Relaxed structures from a DFT study of these cases:
- solid C6H16Cl2GeN2 (SMILES CN(C)CC[N+](C)(C)[Ge-]([Cl])[Cl]); molecular crystal, 4 formula units per primitive cell
- gaseous C6H16Cl2GeN2 (SMILES CN(C)CC[N+](C)(C)[Ge-]([Cl])[Cl]); 4 formula units per primitive cell

They can include metastable forms, forms that only their symmetry keeps from distorting, and reference structures, such as a clean host or a free molecule. Many lattices were held, and may come from another functional.

The crystal (C6H16Cl2GeN2), relaxed in rev-vdW-DF2 with the lattice free:
{"group": "P2_1/c", "cell": {"a": 7.741, "b": 15.211, "c": 11.261, "beta": 125.52}, "sites": [["C", "4e", 0.0424, 0.0287, 0.835], ["C", "4e", 0.0537, 0.124, 0.1664], ["C", "4e", 0.1236, 0.2071, 0.2579], ["C", "4e", 0.2602, 0.5865, 0.343], ["C", "4e", 0.3088, 0.2334, 0.0017], ["C", "4e", 0.4987, 0.6761, 0.0612], ["Cl", "4e", 0.0282, 0.6241, 0.0009], ["Cl", "4e", 0.4804, 0.5997, 0.7499], ["Ge", "4e", 0.2284, 0.0625, 0.4804], ["H", "4e", 0.0117, 0.7364, 0.2483], ["H", "4e", 0.0607, 0.6411, 0.4507], ["H", "4e", 0.1037, 0.0733, 0.7907], ["H", "4e", 0.1197, 0.5488, 0.7052], ["H", "4e", 0.1458, 0.0328, 0.9558], ["H", "4e", 0.1547, 0.2235, 0.9838], ["H", "4e", 0.1807, 0.2431, 0.7169], ["H", "4e", 0.1904, 0.0913, 0.1783], ["H", "4e", 0.2629, 0.6523, 0.304], ["H", "4e", 0.3238, 0.5396, 0.3031], ["H", "4e", 0.3507, 0.1745, 0.9663], ["H", "4e", 0.3608, 0.5859, 0.4639], ["H", "4e", 0.3776, 0.6641, 0.9444], ["H", "4e", 0.4307, 0.2465, 0.1178], ["H", "4e", 0.4564, 0.7346, 0.0974], ["H", "4e", 0.4948, 0.1182, 0.3778], ["N", "4e", 0.0416, 0.5613, 0.2869], ["N", "4e", 0.2933, 0.1899, 0.4152]]}

A free molecule (6 C, 2 Cl, 1 Ge, 16 H and 2 N atoms), relaxed in rev-vdW-DF2:
27
pbc="F F F"
H -1.069 2.381 0.248
H -2.658 1.971 -0.407
H -1.434 2.743 -1.477
H -1.697 0.76 -3.073
H -2.926 0.149 -1.92
H -1.539 -0.88 -2.354
H 0.574 -0.236 -1.832
H 0.696 1.529 -1.779
H 1.05 0.279 2.728
H 2.618 -0.321 2.068
H 1.408 -1.468 2.76
H 2.59 -1.656 -0.031
H 1.007 -2.024 -0.798
H 1.401 -2.735 0.787
H 0.751 1.386 0.773
H 2.171 0.726 -0.076
Cl -0.787 -2.875 2.603
Cl -1.684 0.508 2.459
N -1.112 0.684 -1.011
Ge -1.311 -1.232 1.028
C -1.586 2.017 -0.648
C -1.851 0.156 -2.153
C 0.334 0.641 -1.212
C 1.541 -0.541 2.19
C 1.517 -1.843 0.158
C 1.088 0.577 0.108
N 0.909 -0.694 0.861
